Relaxed structures: P-3m1 SnSe2(0001) on Fd-3m Si(100)

6 cells of SnSe2(0001) on 5 of Si(100), with [11-20] along [011]; the film is strained by +0.1% and −3.6% in the plane and +2.4% along its normal. The learned potential PET-MAD placed the film on the substrate, for up to three pairs of terminations. DFT then relaxed up to 6 Å on each side of the interface, with the rest of the substrate held and the rest of the film rigid, and the same atoms of each slab alone.

The interface (10 H, 48 Se, 85 Si and 24 Sn atoms), relaxed in r2SCAN+rVV10:
167
Lattice="3.8403 0 0 0 19.2015 0 0 0 64" pbc="T T F"
H 1.923 1.659 7.747
H 1.923 5.5 7.747
H 1.923 9.34 7.747
H 1.923 13.18 7.747
H 1.923 17.021 7.747
H 1.915 3.691 8.897
H 1.915 7.531 8.897
H 1.915 11.371 8.897
H 1.915 15.211 8.897
H 1.915 19.052 8.897
Si 1.92 2.223 9.12
Si 1.92 6.063 9.12
Si 1.92 9.904 9.12
Si 1.92 13.744 9.12
Si 1.92 17.584 9.12
Si 3.839 1.895 10.412
Si 3.839 5.736 10.412
Si 3.839 9.576 10.412
Si 3.839 13.416 10.412
Si 3.839 17.257 10.412
Si 0 3.818 11.768
Si 0 7.658 11.768
Si 0 11.498 11.768
Si 0 15.339 11.768
Si 0 19.179 11.768
Si 1.92 0.002 13.124
Si 1.92 3.842 13.124
Si 1.92 7.683 13.124
Si 1.92 11.523 13.124
Si 1.92 15.363 13.124
Si 1.92 1.92 14.479
Si 1.92 5.76 14.479
Si 1.92 9.601 14.479
Si 1.92 13.441 14.479
Si 1.92 17.281 14.479
Si 0 1.92 15.836
Si 0 5.76 15.836
Si 0 9.601 15.836
Si 0 13.441 15.836
Si 0 17.281 15.836
Si 0 0 17.194
Si 0 3.84 17.194
Si 0 7.681 17.194
Si 0 11.521 17.194
Si 0 15.361 17.194
Si 1.92 0 18.552
Si 1.92 3.84 18.552
Si 1.92 7.681 18.552
Si 1.92 11.521 18.552
Si 1.92 15.361 18.552
Si 1.92 1.92 19.91
Si 1.92 5.76 19.91
Si 1.92 9.601 19.91
Si 1.92 13.441 19.91
Si 1.92 17.281 19.91
Si 0 1.92 21.267
Si 0 5.76 21.267
Si 0 9.601 21.267
Si 0 13.441 21.267
Si 0 17.281 21.267
Si 0 0 22.625
Si 0 3.84 22.625
Si 0 7.681 22.625
Si 0 11.521 22.625
Si 0 15.361 22.625
Si 1.92 0 23.983
Si 1.92 3.84 23.983
Si 1.92 7.681 23.983
Si 1.92 11.521 23.983
Si 1.92 15.361 23.983
Si 1.92 1.92 25.341
Si 1.92 5.76 25.341
Si 1.92 9.601 25.341
Si 1.92 13.441 25.341
Si 1.92 17.281 25.341
Si 3.84 1.918 26.699
Si 3.84 5.76 26.703
Si 0 9.596 26.703
Si 3.84 13.427 26.695
Si 3.84 17.282 26.699
Si 3.836 15.349 28.037
Si 3.834 0 28.061
Si 3.838 3.837 28.058
Si 3.839 7.68 28.067
Si 3.838 11.512 28.067
Si 1.918 3.833 29.418
Si 1.919 7.681 29.431
Si 1.918 11.512 29.431
Si 1.915 15.351 29.387
Si 1.913 19.198 29.421
Si 1.917 13.448 30.743
Si 1.909 17.256 30.725
Si 1.912 1.917 30.762
Si 1.918 5.751 30.754
Si 1.915 9.596 30.783
Se 3.838 13.446 32.143
Se 3.828 17.234 32.111
Se 3.831 1.901 32.157
Se 3.839 5.742 32.155
Se 3.834 9.586 32.188
Se 1.884 18.96 34.298
Sn 1.862 2.731 35.669
Sn 3.762 12.076 35.701
Sn 1.852 15.36 35.661
Sn 1.848 8.91 35.793
Sn 3.765 5.735 35.995
Sn 3.792 18.647 36.094
Se 3.771 14.283 37.221
Se 3.783 1.691 37.326
Se 1.842 11.114 37.324
Se 3.768 7.976 37.436
Se 1.856 17.36 37.518
Se 1.846 4.733 37.574
Se 1.843 0.532 40.536
Se 3.763 3.732 40.536
Se 1.843 6.932 40.536
Se 3.763 10.133 40.536
Se 1.843 13.333 40.536
Se 3.763 16.533 40.536
Sn 1.841 2.667 42.137
Sn 3.761 5.867 42.137
Sn 1.841 9.068 42.137
Sn 3.761 12.268 42.137
Sn 1.841 15.468 42.137
Sn 3.761 18.669 42.137
Se 3.762 1.599 43.735
Se 1.841 4.799 43.735
Se 3.762 8 43.735
Se 1.841 11.2 43.735
Se 3.762 14.4 43.735
Se 1.841 17.6 43.735
Se 1.843 0.532 46.906
Se 3.763 3.732 46.906
Se 1.843 6.932 46.906
Se 3.763 10.133 46.906
Se 1.843 13.333 46.906
Se 3.763 16.533 46.906
Sn 1.841 2.667 48.507
Sn 3.761 5.867 48.507
Sn 1.841 9.068 48.507
Sn 3.761 12.268 48.507
Sn 1.841 15.468 48.507
Sn 3.761 18.669 48.507
Se 3.762 1.599 50.105
Se 1.841 4.799 50.105
Se 3.762 8 50.105
Se 1.841 11.2 50.105
Se 3.762 14.4 50.105
Se 1.841 17.6 50.105
Se 1.856 0.562 53.158
Se 3.776 3.762 53.158
Se 1.856 6.962 53.158
Se 3.776 10.162 53.158
Se 1.856 13.363 53.158
Se 3.776 16.563 53.158
Sn 1.854 2.699 54.755
Sn 3.775 5.899 54.755
Sn 1.854 9.099 54.755
Sn 3.775 12.299 54.755
Sn 1.854 15.499 54.755
Sn 3.775 18.7 54.755
Se 3.773 1.636 56.341
Se 1.853 4.836 56.341
Se 3.773 8.036 56.341
Se 1.853 11.237 56.341
Se 3.773 14.437 56.341
Se 1.853 17.637 56.341

The strained slab of P-3m1 SnSe2(0001) alone (48 Se and 24 Sn atoms), relaxed in r2SCAN+rVV10:
72
Lattice="3.8403 0 0 0 19.2015 0 0 0 35.84" pbc="T T F"
Se 1.841 0.49 6.891
Se 3.761 3.691 6.891
Se 1.841 6.891 6.891
Se 3.761 10.091 6.891
Se 1.841 13.291 6.891
Se 3.761 16.492 6.891
Sn 1.842 2.628 8.481
Sn 3.762 5.828 8.481
Sn 1.842 9.028 8.481
Sn 3.762 12.229 8.481
Sn 1.842 15.429 8.481
Sn 3.762 18.629 8.481
Se 3.759 1.566 10.076
Se 1.839 4.766 10.076
Se 3.759 7.966 10.076
Se 1.839 11.167 10.076
Se 3.759 14.367 10.076
Se 1.839 17.567 10.076
Se 1.832 0.531 13.144
Se 3.752 3.732 13.144
Se 1.832 6.932 13.144
Se 3.752 10.132 13.144
Se 1.832 13.332 13.144
Se 3.752 16.532 13.144
Sn 1.83 2.667 14.745
Sn 3.75 5.867 14.745
Sn 1.83 9.067 14.745
Sn 3.75 12.268 14.745
Sn 1.83 15.468 14.745
Sn 3.75 18.668 14.745
Se 3.751 1.599 16.343
Se 1.831 4.799 16.343
Se 3.751 7.999 16.343
Se 1.831 11.199 16.343
Se 3.751 14.4 16.343
Se 1.831 17.6 16.343
Se 1.832 0.531 19.514
Se 3.752 3.732 19.514
Se 1.832 6.932 19.514
Se 3.752 10.132 19.514
Se 1.832 13.332 19.514
Se 3.752 16.532 19.514
Sn 1.83 2.667 21.115
Sn 3.75 5.867 21.115
Sn 1.83 9.067 21.115
Sn 3.75 12.268 21.115
Sn 1.83 15.468 21.115
Sn 3.75 18.668 21.115
Se 3.751 1.599 22.713
Se 1.831 4.799 22.713
Se 3.751 7.999 22.713
Se 1.831 11.199 22.713
Se 3.751 14.4 22.713
Se 1.831 17.6 22.713
Se 1.846 0.561 25.766
Se 3.766 3.762 25.766
Se 1.846 6.962 25.766
Se 3.766 10.162 25.766
Se 1.846 13.362 25.766
Se 3.766 16.562 25.766
Sn 1.844 2.698 27.363
Sn 3.764 5.898 27.363
Sn 1.844 9.098 27.363
Sn 3.764 12.299 27.363
Sn 1.844 15.499 27.363
Sn 3.764 18.699 27.363
Se 3.763 1.635 28.949
Se 1.843 4.836 28.949
Se 3.763 8.036 28.949
Se 1.843 11.236 28.949
Se 3.763 14.436 28.949
Se 1.843 17.637 28.949
